Relaxed crystal structures

Ru2Os4Ir (P63/mmc), relaxed in r2SCAN:
{"group": "P6_3/mmc", "cell": {"a": 2.727, "c": 30.203}, "sites": [["Ir", "2c", "1/3", "2/3", 0.25], ["Os", "4f", "1/3", "2/3", 0.3926], ["Os", "4f", "1/3", "2/3", 0.5361], ["Ru", "4f", "1/3", "2/3", 0.6776]]}

Os2IrAl4 (I4/mmm), relaxed in r2SCAN:
{"group": "I4/mmm", "cell": {"a": 3.068, "c": 20.2}, "sites": [["Ir", "2a", 0, 0, 0], ["Os", "4e", 0, 0, 0.1486], ["Al", "4e", 0, 0, 0.4251], ["Al", "4e", 0, 0, 0.2881]]}

Os2IrSi4 (I41/a), relaxed in r2SCAN:
{"group": "I4_1/a", "origin": 1, "cell": {"a": 5.533, "c": 13.433}, "sites": [["Ir", "4a", 0, 0, 0], ["Os", "8e", 0, 0, 0.3232], ["Si", "16f", 0.2022, 0.3461, 0.0699]]}

Re4Os2Ir (P63/mmc), relaxed in r2SCAN:
{"group": "P6_3/mmc", "cell": {"a": 2.754, "c": 30.661}, "sites": [["Ir", "2c", "1/3", "2/3", 0.25], ["Os", "4f", "1/3", "2/3", 0.3918], ["Re", "4f", "1/3", "2/3", 0.5357], ["Re", "4f", "1/3", "2/3", 0.678]]}

W2Re4Ir (Cmcm), relaxed in r2SCAN:
{"group": "Cmcm", "cell": {"a": 19.502, "b": 4.793, "c": 4.484}, "sites": [["Ir", "4c", 0, 0.329, 0.25], ["Re", "8g", 0.1449, 0.3248, 0.25], ["Re", "8g", 0.2861, 0.3364, 0.25], ["W", "8g", 0.4271, 0.3252, 0.25]]}

Re4IrAl2 (I4/mmm), relaxed in r2SCAN:
{"group": "I4/mmm", "cell": {"a": 2.938, "c": 22.921}, "sites": [["Ir", "2a", 0, 0, 0], ["Al", "4e", 0, 0, 0.4334], ["Re", "4e", 0, 0, 0.1383], ["Re", "4e", 0, 0, 0.2906]]}

W4IrAl2 (I4/mmm), relaxed in SCAN:
{"group": "I4/mmm", "cell": {"a": 3.105, "c": 21.482}, "sites": [["Ir", "2a", 0, 0, 0], ["Al", "4e", 0, 0, 0.4327], ["W", "4e", 0, 0, 0.1435], ["W", "4e", 0, 0, 0.2889]]}

Re2Os4Ir (P63/mmc), relaxed in r2SCAN:
{"group": "P6_3/mmc", "cell": {"a": 2.747, "c": 30.42}, "sites": [["Ir", "2c", "1/3", "2/3", 0.25], ["Os", "4f", "1/3", "2/3", 0.3931], ["Os", "4f", "1/3", "2/3", 0.5351], ["Re", "4f", "1/3", "2/3", 0.6774]]}

Re4Os2Ir (Cmcm), relaxed in r2SCAN:
{"group": "Cmcm", "cell": {"a": 19.316, "b": 4.775, "c": 4.362}, "sites": [["Ir", "4c", 0, 0.3312, 0.25], ["Os", "8g", 0.1424, 0.3289, 0.25], ["Re", "8g", 0.2858, 0.3307, 0.25], ["Re", "8g", 0.4275, 0.3358, 0.25]]}

Re4Os2Ir (Cmcm), relaxed in r2SCANh:
{"group": "Cmcm", "cell": {"a": 19.268, "b": 4.762, "c": 4.345}, "sites": [["Ir", "4c", 0, 0.3311, 0.25], ["Os", "8g", 0.1424, 0.3283, 0.25], ["Re", "8g", 0.2858, 0.3302, 0.25], ["Re", "8g", 0.4274, 0.3355, 0.25]]}

Re4Os2Ir (P21/m), relaxed in r2SCAN:
{"group": "P2_1/m", "cell": {"a": 7.28, "b": 4.367, "c": 7.297, "beta": 119.89}, "sites": [["Ir", "2e", 0.6658, 0.25, 0.3325], ["Os", "2e", 0.2403, 0.25, 0.1942], ["Os", "2e", 0.8082, 0.25, 0.0485], ["Re", "2e", 0.3818, 0.25, 0.9077], ["Re", "2e", 0.5257, 0.25, 0.6176], ["Re", "2e", 0.9537, 0.25, 0.7635], ["Re", "2e", 0.0923, 0.25, 0.473]]}

Re6Ir (P63/m), no spin, relaxed in r2SCAN:
{"group": "P6_3/m", "cell": {"a": 7.303, "c": 4.417}, "sites": [["Re", "6h", 0.0485, 0.2404, 0.25], ["Re", "6h", 0.4757, 0.3826, 0.25], ["Ir", "2c", "1/3", "2/3", 0.25]]}

Re4Os2Ir (P21/m), relaxed in r2SCAN:
{"group": "P2_1/m", "cell": {"a": 9.957, "b": 4.358, "c": 4.774, "beta": 103.84}, "sites": [["Os", "2e", 0.0005, 0.25, 0.3279], ["Ir", "2e", 0.2851, 0.25, 0.4768], ["Os", "2e", 0.7148, 0.25, 0.1859], ["Re", "2e", 0.5711, 0.25, 0.6159], ["Re", "2e", 0.4284, 0.25, 0.0473], ["Re", "2e", 0.8587, 0.25, 0.7613], ["Re", "2e", 0.1421, 0.25, 0.9068]]}
